Relaxed structures from a DFT study of interstitial Al in Si (Fd-3m)

They can include metastable forms and reference structures, such as a clean host or a free molecule. Learned potentials proposed many of the starting structures, and made any amorphous part.

A periodic cell (AlSi256, charge +1), relaxed in DD-r2SCAN (8.5% exact exchange):
257
Lattice="-10.8755 10.8755 10.8755 10.8755 -10.8755 10.8755 10.8755 10.8755 -10.8755" pbc="T T T"
Si 10.803 8.084 -8.084
Si 9.44 6.722 -6.722
Si 10.879 5.412 -5.412
Si 8.13 8.16 -5.412
Si 5.434 10.874 -5.435
Si 9.51 4.063 -4.063
Si 14.949 4.079 -4.079
Si 6.781 6.791 -4.063
Si 12.229 6.793 -4.07
Si 4.075 9.514 -4.077
Si 9.512 9.511 -4.07
Si 6.797 12.231 -4.079
Si 5.44 2.721 -2.721
Si 10.875 2.71 -2.71
Si 16.308 2.72 -2.72
Si 8.154 5.436 -2.714
Si 13.593 5.435 -2.715
Si 5.428 8.156 -2.71
Si 10.874 8.155 -2.713
Si 2.717 10.874 -2.718
Si 8.154 10.874 -2.715
Si 5.438 13.589 -2.72
Si 4.081 1.362 -1.362
Si 9.515 1.354 -1.354
Si 14.949 1.361 -1.361
Si 6.795 4.077 -1.355
Si 12.232 4.076 -1.357
Si 4.072 6.796 -1.354
Si 9.514 6.795 -1.355
Si 1.359 9.516 -1.359
Si 6.795 9.514 -1.357
Si 4.079 12.231 -1.361
Si 1.364 14.945 -1.363
Si 5.454 0.01 -0.01
Si 10.876 -0.002 0.002
Si 16.307 0.001 -0.001
Si 2.728 2.735 -0.01
Si 8.159 2.721 0.001
Si 13.592 2.718 0.001
Si 5.439 5.44 0.001
Si 10.876 5.437 0.002
Si 2.716 8.157 0.002
Si 8.156 8.157 0.002
Si 0.001 10.874 0.002
Si 5.437 10.874 0.001
Si 2.719 13.588 -0.001
Al 1.359 -1.36 1.36
Si 4.117 -1.36 1.36
Si 9.518 -1.36 1.36
Si 14.951 -1.36 1.36
Si 20.351 -1.36 1.36
Si 1.359 1.399 1.36
Si 6.805 1.363 1.365
Si 12.234 1.358 1.36
Si 17.664 1.363 1.355
Si 4.081 4.086 1.365
Si 9.518 4.079 1.362
Si 14.951 4.079 1.358
Si 1.359 6.799 1.36
Si 6.798 6.799 1.362
Si 12.234 6.797 1.36
Si -1.36 9.516 1.36
Si 4.077 9.516 1.36
Si 9.516 9.516 1.36
Si 1.359 12.232 1.36
Si 6.798 12.232 1.358
Si -1.364 14.945 1.365
Si 4.081 14.945 1.355
Si 1.359 17.632 1.36
Si 5.454 -2.73 2.73
Si 10.876 -2.718 2.718
Si 16.307 -2.72 2.72
Si 8.162 0.001 2.72
Si 13.592 -0.002 2.718
Si 19.014 0.01 2.73
Si -0.011 2.735 2.73
Si 5.463 2.744 2.716
Si 10.876 2.718 2.718
Si 16.309 2.721 2.719
Si 2.719 5.443 2.72
Si 8.164 5.446 2.719
Si 13.593 5.437 2.718
Si 0.001 8.157 2.718
Si 5.437 8.157 2.718
Si 10.876 8.158 2.718
Si -2.72 10.874 2.718
Si 2.716 10.874 2.718
Si 8.156 10.874 2.718
Si -0.002 13.588 2.72
Si 5.439 13.591 2.719
Si 2.728 16.296 2.73
Si 2.79 0.071 2.791
Si 4.081 -4.082 4.082
Si 9.515 -4.073 4.073
Si 14.949 -4.08 4.08
Si 1.359 -1.36 4.119
Si 6.805 -1.355 4.082
Si 12.234 -1.36 4.078
Si 17.664 -1.365 4.082
Si -1.363 1.362 4.082
Si 9.519 1.361 4.08
Si 14.953 1.354 4.073
Si 1.364 4.086 4.082
Si 6.812 4.093 4.084
Si 12.236 4.077 4.076
Si -1.355 6.796 4.073
Si 4.079 6.801 4.08
Si 9.521 6.802 4.079
Si -4.078 9.514 4.076
Si 1.359 9.516 4.078
Si 6.795 9.517 4.077
Si -1.362 12.231 4.08
Si 4.072 12.235 4.073
Si 1.354 14.945 4.082
Si 4.153 1.434 4.154
Si 5.44 -5.441 5.441
Si 10.875 -5.43 5.43
Si 16.308 -5.44 5.44
Si 8.159 -2.719 5.44
Si 13.592 -2.719 5.438
Si 10.876 -0.001 5.438
Si -2.723 2.721 5.441
Si 8.161 2.72 5.44
Si 13.593 2.71 5.429
Si 0 5.44 5.44
Si 5.438 5.442 5.44
Si 10.875 5.435 5.435
Si -2.711 8.156 5.43
Si 2.717 8.157 5.438
Si 8.154 8.157 5.435
Si -5.436 10.874 5.435
Si 0 10.874 5.438
Si 5.428 10.875 5.429
Si -2.721 13.589 5.44
Si 2.717 13.591 5.44
Si 2.728 -2.73 5.455
Si -0.011 0.01 5.455
Si 5.463 -0.004 5.464
Si 2.714 2.744 5.464
Si 9.51 -6.782 6.782
Si 14.949 -6.799 6.799
Si 6.795 -4.075 6.797
Si 12.232 -4.077 6.796
Si 4.081 -1.355 6.806
Si 9.518 -1.358 6.799
Si 1.364 1.363 6.806
Si 6.812 1.365 6.813
Si 12.236 1.357 6.796
Si -1.357 4.077 6.797
Si 4.083 4.093 6.813
Si 9.519 4.079 6.799
Si 14.959 4.063 6.782
Si -4.064 6.791 6.782
Si 1.36 6.799 6.799
Si 6.797 6.8 6.799
Si 12.239 6.793 6.789
Si -1.358 9.514 6.796
Si 4.075 9.517 6.796
Si 9.512 9.521 6.789
Si -4.08 12.231 6.799
Si 1.357 12.232 6.799
Si 6.781 12.24 6.782
Si 10.879 -8.131 8.131
Si 13.59 5.412 8.131
Si 10.864 8.146 8.14
Si -5.413 8.16 8.131
Si 8.13 10.871 8.131
Si 8.154 -5.433 8.156
Si 13.593 -5.435 8.155
Si 5.439 -2.719 8.16
Si 10.876 -2.718 8.157
Si 2.719 0.001 8.163
Si 8.165 -0.001 8.166
Si 0 2.721 8.16
Si 5.438 2.72 8.162
Si 10.875 2.715 8.155
Si -2.715 5.436 8.156
Si 2.718 5.446 8.166
Si 8.153 5.434 8.154
Si 0 8.157 8.157
Si 5.434 8.157 8.155
Si -2.717 10.874 8.155
Si 2.717 10.874 8.157
Si 9.44 -9.441 9.441
Si -6.723 6.722 9.441
Si 6.781 -6.782 9.511
Si 12.229 -6.789 9.513
Si 4.072 -4.073 9.516
Si 9.514 -4.075 9.515
Si 1.359 -1.36 9.519
Si 6.798 -1.358 9.519
Si -1.355 1.354 9.516
Si 4.079 1.361 9.52
Si 9.521 1.359 9.522
Si -4.064 4.063 9.511
Si 1.36 4.079 9.519
Si 6.797 4.079 9.52
Si -1.356 6.795 9.515
Si 4.078 6.802 9.522
Si 9.512 6.794 9.513
Si -4.071 9.511 9.513
Si 1.359 9.516 9.517
Si 6.788 9.521 9.513
Si 10.803 -10.804 10.804
Si -8.086 8.084 10.804
Si 8.13 -8.131 10.88
Si 5.428 -5.43 10.876
Si 10.874 -5.432 10.875
Si 2.716 -2.718 10.877
Si 8.156 -2.718 10.877
Si 0.001 -0.002 10.877
Si 5.437 -0.001 10.877
Si -2.711 2.71 10.876
Si 2.717 2.718 10.877
Si 8.154 2.715 10.877
Si -5.413 5.412 10.88
Si 0 5.437 10.877
Si 5.434 5.435 10.877
Si 10.864 5.42 10.866
Si 8.139 8.146 10.866
Si -2.714 8.155 10.875
Si 2.717 8.158 10.878
Si 9.512 -6.789 12.23
Si 6.795 -4.077 12.234
Si 4.077 -1.36 12.235
Si 1.359 1.358 12.235
Si 6.795 1.357 12.237
Si -1.358 4.077 12.234
Si 4.075 4.077 12.237
Si -4.071 6.793 12.23
Si 1.359 6.797 12.235
Si 6.788 6.793 12.24
Si 8.154 -5.435 13.594
Si 5.437 -2.719 13.594
Si 2.716 -0.002 13.594
Si 0 2.718 13.594
Si 5.428 2.71 13.595
Si -2.717 5.435 13.594
Si 2.717 5.437 13.594
Si 8.13 5.412 13.591
Si 6.797 -6.799 14.951
Si 4.079 -4.08 14.95
Si 1.359 -1.36 14.952
Si -1.362 1.361 14.95
Si 4.072 1.354 14.955
Si -4.08 4.079 14.951
Si 1.357 4.079 14.952
Si 6.781 4.063 14.96
Si 5.438 -5.44 16.309
Si 2.719 -2.72 16.308
Si -0.002 0.001 16.308
Si -2.721 2.72 16.309
Si 2.717 2.721 16.311
Si 4.081 -1.365 17.665
Si 1.354 1.363 17.665
Si 2.728 0.01 19.016
Si 1.359 -1.36 20.352

A periodic cell (AlSi256, charge +2, net moment 1 μB), relaxed in r2SCAN:
257
Lattice="-10.8885 10.8885 10.8885 10.8885 -10.8885 10.8885 10.8885 10.8885 -10.8885" pbc="T T T"
Si 10.818 8.096 -8.096
Si 8.149 10.905 -8.149
Si 9.452 6.73 -6.731
Si 10.898 5.42 -5.42
Si 8.142 8.176 -5.42
Si 9.52 4.069 -4.07
Si 14.968 4.082 -4.082
Si 6.791 6.798 -4.07
Si 12.244 6.803 -4.072
Si 4.081 9.525 -4.083
Si 9.525 9.522 -4.072
Si 6.804 12.246 -4.082
Si 5.452 2.73 -2.73
Si 10.89 2.716 -2.716
Si 16.328 2.721 -2.722
Si 2.724 5.448 -2.724
Si 8.166 5.444 -2.717
Si 13.612 5.442 -2.718
Si 5.438 8.168 -2.716
Si 10.888 8.166 -2.713
Si 2.721 10.887 -2.722
Si 8.164 10.89 -2.718
Si 5.443 13.606 -2.722
Si 4.091 1.369 -1.369
Si 9.529 1.357 -1.357
Si 14.966 1.362 -1.362
Si 6.805 4.083 -1.357
Si 12.247 4.082 -1.359
Si 4.079 6.807 -1.357
Si 9.525 6.803 -1.356
Si 1.361 9.527 -1.361
Si 6.804 9.525 -1.359
Si 4.084 12.244 -1.362
Si 1.365 14.96 -1.363
Si 5.46 0.016 -0.016
Si 10.891 -0.001 0.001
Si 16.323 0 0
Si 2.738 2.738 -0.016
Si 8.17 2.724 -0.002
Si 13.609 2.722 0.001
Si 5.446 5.448 -0.002
Si 10.889 5.443 0.001
Si -0.001 5.453 0
Si 2.721 8.169 0.001
Si 8.165 8.167 0.001
Si 0 10.885 0.001
Si 5.444 10.887 0.001
Si 2.722 13.601 0
Al 1.36 -1.361 1.361
Si 4.128 -1.362 1.361
Si 9.533 -1.362 1.361
Si 14.965 -1.362 1.361
Si 20.37 -1.361 1.361
Si 1.36 1.406 1.361
Si 6.816 1.362 1.366
Si 12.249 1.361 1.361
Si 17.682 1.362 1.357
Si 4.084 4.094 1.366
Si 9.529 4.083 1.363
Si 14.969 4.083 1.36
Si 1.36 6.811 1.361
Si 6.805 6.807 1.363
Si 12.249 6.804 1.361
Si -1.362 9.527 1.361
Si 4.083 9.527 1.361
Si 9.526 9.527 1.361
Si 1.361 12.243 1.361
Si 6.805 12.247 1.36
Si -1.363 14.96 1.366
Si 4.084 14.96 1.357
Si 1.361 17.648 1.361
Si 5.46 -2.739 2.739
Si 10.891 -2.722 2.722
Si 16.323 -2.723 2.722
Si 8.175 0 2.722
Si 13.607 -0.001 2.722
Si -0.017 2.738 2.739
Si 5.468 2.746 2.713
Si 10.889 2.722 2.722
Si 16.328 2.724 2.724
Si -2.725 5.448 2.724
Si 8.172 5.45 2.72
Si 13.609 5.443 2.721
Si 2.722 5.453 2.722
Si 0 8.169 2.722
Si 5.444 8.167 2.722
Si 10.888 8.166 2.72
Si -2.723 10.887 2.722
Si 2.721 10.885 2.722
Si 8.165 10.887 2.721
Si -0.001 13.601 2.722
Si 5.446 13.606 2.724
Si 2.738 16.316 2.739
Si 2.792 0.07 2.792
Si 4.091 -4.092 4.092
Si 9.529 -4.08 4.08
Si 14.966 -4.085 4.085
Si 1.361 -1.362 4.128
Si 6.816 -1.357 4.085
Si 12.249 -1.361 4.084
Si 17.682 -1.366 4.085
Si -1.37 1.369 4.092
Si 9.532 1.362 4.085
Si 14.969 1.357 4.08
Si 1.365 4.094 4.085
Si 6.818 4.096 4.09
Si 12.251 4.082 4.082
Si -1.358 6.807 4.08
Si 4.084 6.81 4.085
Si 9.53 6.808 4.082
Si -4.083 9.525 4.082
Si 1.36 9.527 4.084
Si 6.804 9.529 4.081
Si -1.363 12.244 4.085
Si 4.079 12.247 4.08
Si 1.356 14.96 4.085
Si 4.157 1.435 4.158
Si 10.89 -5.439 5.439
Si 16.328 -5.444 5.444
Si 8.17 -2.725 5.447
Si 13.609 -2.722 5.445
Si 10.889 -0.001 5.445
Si 16.328 0.002 5.447
Si 8.17 2.721 5.444
Si 13.608 2.716 5.439
Si -0.003 5.448 5.447
Si 5.443 5.448 5.444
Si 10.886 5.442 5.44
Si -2.717 8.168 5.439
Si 2.721 8.167 5.445
Si 8.164 8.164 5.44
Si 0 10.887 5.445
Si 5.438 10.886 5.439
Si -2.722 13.606 5.444
Si 2.724 13.606 5.447
Si 5.452 -5.453 5.453
Si 2.738 -2.739 5.461
Si -0.017 0.016 5.461
Si 5.468 -0.01 5.468
Si -2.731 2.73 5.453
Si 2.712 2.746 5.468
Si 9.52 -6.792 6.792
Si 14.968 -6.805 6.805
Si 6.805 -4.08 6.806
Si 12.247 -4.082 6.805
Si 4.084 -1.357 6.817
Si 9.529 -1.36 6.806
Si 1.365 1.362 6.817
Si 6.818 1.367 6.819
Si 12.251 1.359 6.805
Si -1.358 4.083 6.806
Si 4.089 4.096 6.819
Si 9.53 4.082 6.805
Si 14.978 4.069 6.792
Si -4.071 6.798 6.792
Si 1.362 6.807 6.806
Si 6.804 6.808 6.805
Si 12.254 6.803 6.794
Si -1.36 9.525 6.805
Si 4.081 9.529 6.805
Si 9.525 9.532 6.794
Si -4.083 12.246 6.805
Si 1.359 12.247 6.806
Si 6.791 12.256 6.792
Si 10.897 -8.143 8.143
Si 13.6 5.42 8.143
Si -5.421 8.176 8.143
Si 8.142 10.878 8.143
Si 8.166 -5.44 8.167
Si 5.446 -2.725 8.171
Si 10.889 -2.721 8.166
Si 2.722 0 8.176
Si 8.172 -0.003 8.173
Si -0.003 2.724 8.171
Si 5.443 2.721 8.171
Si 10.886 2.717 8.164
Si -2.718 5.444 8.167
Si 2.719 5.45 8.172
Si 8.158 5.436 8.159
Si 10.871 8.149 8.15
Si 0.001 8.167 8.166
Si 5.439 8.164 8.164
Si -8.15 10.905 8.15
Si -2.718 10.89 8.164
Si 2.72 10.887 8.166
Si 9.452 -9.453 9.453
Si 6.791 -6.792 9.521
Si 12.244 -6.794 9.526
Si 4.079 -4.08 9.529
Si 9.525 -4.079 9.526
Si 1.361 -1.362 9.534
Si 6.805 -1.36 9.53
Si -1.358 1.357 9.529
Si 4.084 1.362 9.533
Si 9.53 1.359 9.531
Si -4.07 4.069 9.521
Si 1.362 4.083 9.53
Si 6.804 4.082 9.531
Si -6.731 6.73 9.453
Si -1.357 6.803 9.526
Si 4.081 6.808 9.531
Si 9.518 6.796 9.519
Si -4.073 9.522 9.526
Si 1.36 9.527 9.527
Si 6.793 9.532 9.526
Si 10.818 -10.819 10.819
Si -8.097 8.096 10.819
Si 8.142 -8.143 10.898
Si 5.438 -5.439 10.891
Si 2.721 -2.722 10.891
Si 8.165 -2.721 10.889
Si 0 -0.001 10.891
Si 5.444 -0.001 10.89
Si -2.717 2.716 10.891
Si 2.721 2.722 10.89
Si 8.164 2.717 10.887
Si -5.421 5.42 10.898
Si 0.001 5.443 10.889
Si 5.439 5.442 10.887
Si 10.871 5.427 10.872
Si 8.149 8.149 10.872
Si -2.714 8.166 10.889
Si 2.719 8.166 10.889
Si 9.525 -6.794 12.245
Si 6.804 -4.082 12.248
Si 4.083 -1.362 12.25
Si 1.361 1.361 12.25
Si -1.36 4.082 12.248
Si -4.072 6.803 12.245
Si 1.36 6.804 12.25
Si 6.804 1.359 12.251
Si 4.081 4.082 12.251
Si 6.794 6.803 12.254
Si 5.444 -2.722 13.61
Si 2.721 -0.001 13.608
Si 0 2.722 13.61
Si 5.438 2.716 13.608
Si -2.718 5.442 13.613
Si 2.72 5.443 13.61
Si 8.142 5.42 13.601
Si 6.804 -6.805 14.969
Si 4.084 -4.085 14.967
Si 1.36 -1.362 14.966
Si -1.363 1.362 14.967
Si 4.079 1.357 14.97
Si -4.083 4.082 14.969
Si 1.359 4.083 14.97
Si 6.791 4.069 14.979
Si 5.443 -5.444 16.329
Si 2.722 -2.723 16.324
Si -0.001 0 16.324
Si 5.446 0.002 16.329
Si -2.722 2.721 16.329
Si 2.724 2.724 16.329
Si 4.084 -1.366 17.683
Si 1.356 1.362 17.683
Si 1.36 -1.361 20.371

A periodic cell (AlSi256, charge +1), relaxed in r2SCAN:
257
Lattice="-10.8885 10.8885 10.8885 10.8885 -10.8885 10.8885 10.8885 10.8885 -10.8885" pbc="T T T"
Si 10.817 8.095 -8.095
Si 9.452 6.73 -6.73
Si 10.892 5.418 -5.418
Si 8.14 8.17 -5.418
Si 5.44 10.888 -5.442
Si 9.521 4.068 -4.068
Si 14.967 4.084 -4.084
Si 6.789 6.799 -4.068
Si 12.244 6.801 -4.075
Si 4.08 9.525 -4.082
Si 9.523 9.522 -4.075
Si 6.805 12.245 -4.084
Si 5.446 2.725 -2.725
Si 10.888 2.713 -2.713
Si 16.327 2.723 -2.723
Si 8.164 5.442 -2.717
Si 13.609 5.442 -2.719
Si 5.435 8.166 -2.713
Si 10.887 8.165 -2.716
Si 2.721 10.887 -2.722
Si 8.163 10.888 -2.719
Si 5.445 13.605 -2.723
Si 4.086 1.364 -1.364
Si 9.526 1.356 -1.356
Si 14.967 1.362 -1.362
Si 6.804 4.082 -1.357
Si 12.247 4.082 -1.359
Si 4.077 6.805 -1.356
Si 9.525 6.803 -1.357
Si 1.36 9.527 -1.36
Si 6.803 9.525 -1.358
Si 4.084 12.245 -1.362
Si 1.365 14.963 -1.364
Si 5.461 0.01 -0.01
Si 10.889 -0.002 0.002
Si 16.326 0.001 -0.001
Si 2.732 2.739 -0.01
Si 8.169 2.724 0.001
Si 13.609 2.722 0.001
Si 5.446 5.447 0.001
Si 10.888 5.444 0.002
Si 2.72 8.167 0.002
Si 8.166 8.167 0.002
Si 0.001 10.887 0.002
Si 5.443 10.887 0.001
Si 2.722 13.604 -0.001
Al 1.361 -1.362 1.361
Si 4.122 -1.362 1.361
Si 9.529 -1.361 1.361
Si 14.968 -1.361 1.361
Si 20.375 -1.362 1.361
Si 1.36 1.4 1.361
Si 6.813 1.364 1.367
Si 12.249 1.36 1.361
Si 17.685 1.364 1.356
Si 4.086 4.091 1.367
Si 9.529 4.084 1.363
Si 14.969 4.084 1.36
Si 1.36 6.807 1.361
Si 6.806 6.807 1.363
Si 12.249 6.805 1.361
Si -1.361 9.527 1.361
Si 4.082 9.527 1.361
Si 9.527 9.527 1.361
Si 1.36 12.247 1.361
Si 6.806 12.247 1.36
Si -1.365 14.963 1.367
Si 4.086 14.963 1.356
Si 1.36 17.653 1.361
Si 5.461 -2.733 2.733
Si 10.889 -2.721 2.721
Si 16.326 -2.724 2.724
Si 8.171 0.001 2.724
Si 13.609 -0.002 2.721
Si 19.037 0.01 2.733
Si -0.011 2.739 2.733
Si 5.469 2.747 2.719
Si 10.889 2.722 2.722
Si 16.329 2.724 2.722
Si 2.722 5.45 2.724
Si 13.609 5.444 2.721
Si 8.174 5.452 2.722
Si 0.001 8.167 2.721
Si 5.443 8.167 2.722
Si 10.889 8.168 2.721
Si -2.723 10.887 2.722
Si 2.72 10.887 2.721
Si 8.166 10.887 2.721
Si -0.002 13.604 2.724
Si 5.446 13.607 2.722
Si 2.732 16.315 2.733
Si 2.792 0.07 2.793
Si 4.086 -4.087 4.087
Si 9.526 -4.078 4.078
Si 14.967 -4.085 4.085
Si 1.36 -1.361 4.123
Si 6.813 -1.356 4.087
Si 12.249 -1.362 4.083
Si 17.685 -1.367 4.087
Si -1.365 1.364 4.087
Si 9.531 1.362 4.085
Si 14.971 1.355 4.078
Si 1.365 4.091 4.087
Si 6.82 4.098 4.089
Si 12.25 4.081 4.081
Si -1.357 6.805 4.078
Si 4.084 6.809 4.085
Si 9.532 6.81 4.084
Si -4.083 9.525 4.081
Si 1.36 9.527 4.083
Si 6.803 9.529 4.081
Si -1.364 12.245 4.085
Si 4.077 12.249 4.078
Si 1.355 14.963 4.087
Si 4.157 1.435 4.158
Si 5.446 -5.448 5.448
Si 10.888 -5.436 5.436
Si 16.327 -5.446 5.446
Si 8.169 -2.722 5.447
Si 13.609 -2.722 5.445
Si 10.889 -0.001 5.445
Si -2.726 2.725 5.447
Si 8.17 2.723 5.446
Si 13.609 2.713 5.436
Si 0 5.447 5.447
Si 5.445 5.449 5.446
Si 10.888 5.442 5.442
Si -2.715 8.166 5.436
Si 2.72 8.167 5.445
Si 8.163 8.166 5.442
Si -5.443 10.888 5.442
Si 0 10.887 5.445
Si 5.435 10.888 5.436
Si -2.724 13.605 5.446
Si 2.721 13.607 5.447
Si 2.732 -2.733 5.462
Si -0.011 0.01 5.462
Si 5.469 -0.004 5.47
Si 2.717 2.747 5.47
Si 9.521 -6.791 6.791
Si 14.967 -6.807 6.807
Si 6.804 -4.08 6.805
Si 12.247 -4.081 6.804
Si 4.086 -1.356 6.814
Si 9.529 -1.36 6.807
Si 1.365 1.364 6.814
Si 6.82 1.366 6.821
Si 12.25 1.358 6.804
Si -1.358 4.082 6.805
Si 4.088 4.098 6.821
Si 9.53 4.084 6.807
Si 14.976 4.068 6.791
Si -4.069 6.799 6.791
Si 1.362 6.807 6.807
Si 6.805 6.809 6.807
Si 12.254 6.801 6.797
Si -1.36 9.525 6.804
Si 4.08 9.529 6.804
Si 9.523 9.532 6.797
Si -4.085 12.245 6.807
Si 1.359 12.247 6.807
Si 6.789 12.255 6.791
Si 10.892 -8.141 8.141
Si 13.606 5.418 8.141
Si -5.419 8.17 8.141
Si 10.877 8.156 8.15
Si 8.14 10.884 8.141
Si 8.164 -5.44 8.165
Si 13.609 -5.442 8.165
Si 5.446 -2.722 8.17
Si 10.888 -2.721 8.167
Si 2.722 0.001 8.173
Si 8.174 -0.001 8.175
Si 0 2.724 8.17
Si 5.445 2.723 8.171
Si 10.888 2.719 8.165
Si -2.718 5.442 8.165
Si 8.163 5.441 8.164
Si 2.721 5.452 8.175
Si 0 8.167 8.167
Si 5.44 8.166 8.165
Si -2.72 10.888 8.165
Si 2.72 10.887 8.167
Si 9.452 -9.453 9.453
Si 6.789 -6.791 9.522
Si 12.244 -6.798 9.524
Si 4.077 -4.078 9.528
Si 9.525 -4.08 9.526
Si 1.36 -1.361 9.53
Si 6.806 -1.36 9.53
Si -1.357 1.356 9.528
Si 4.084 1.362 9.532
Si 9.532 1.361 9.533
Si -4.069 4.068 9.522
Si 1.362 4.084 9.53
Si 6.805 4.084 9.531
Si -6.732 6.73 9.453
Si -1.358 6.803 9.526
Si 4.083 6.81 9.533
Si 9.523 6.802 9.525
Si -4.076 9.522 9.524
Si 1.36 9.527 9.528
Si 6.796 9.532 9.524
Si 10.817 -10.818 10.818
Si -8.096 8.095 10.818
Si 8.14 -8.141 10.893
Si 5.435 -5.436 10.889
Si 10.887 -5.439 10.888
Si 2.72 -2.721 10.89
Si 8.166 -2.721 10.89
Si 0.001 -0.002 10.89
Si 5.443 -0.001 10.89
Si -2.715 2.713 10.889
Si 2.721 2.722 10.89
Si 8.163 2.719 10.889
Si -5.419 5.418 10.893
Si 0 5.444 10.89
Si 5.44 5.442 10.889
Si 10.877 5.427 10.879
Si -2.717 8.165 10.888
Si 2.72 8.168 10.891
Si 8.148 8.156 10.878
Si 9.523 -6.797 12.245
Si 6.803 -4.081 12.248
Si 4.082 -1.361 12.25
Si 1.36 1.36 12.25
Si -1.36 4.081 12.248
Si -4.076 6.801 12.245
Si 1.36 6.805 12.25
Si 6.803 1.358 12.252
Si 4.08 4.082 12.252
Si 6.796 6.801 12.255
Si 8.163 -5.442 13.61
Si 5.443 -2.722 13.61
Si 2.72 -0.002 13.61
Si 0 2.722 13.61
Si 5.435 2.713 13.611
Si -2.72 5.442 13.611
Si 2.72 5.444 13.61
Si 8.14 5.418 13.607
Si 6.805 -6.807 14.968
Si 4.084 -4.085 14.968
Si 1.36 -1.362 14.97
Si -1.364 1.362 14.968
Si 4.077 1.355 14.972
Si -4.085 4.084 14.968
Si 1.359 4.084 14.97
Si 6.789 4.068 14.978
Si 5.445 -5.446 16.328
Si 2.722 -2.724 16.327
Si -0.002 0.001 16.327
Si -2.724 2.723 16.328
Si 2.721 2.724 16.33
Si 4.086 -1.367 17.686
Si 1.355 1.364 17.686
Si 2.732 0.01 19.038
Si 1.36 -1.362 20.376
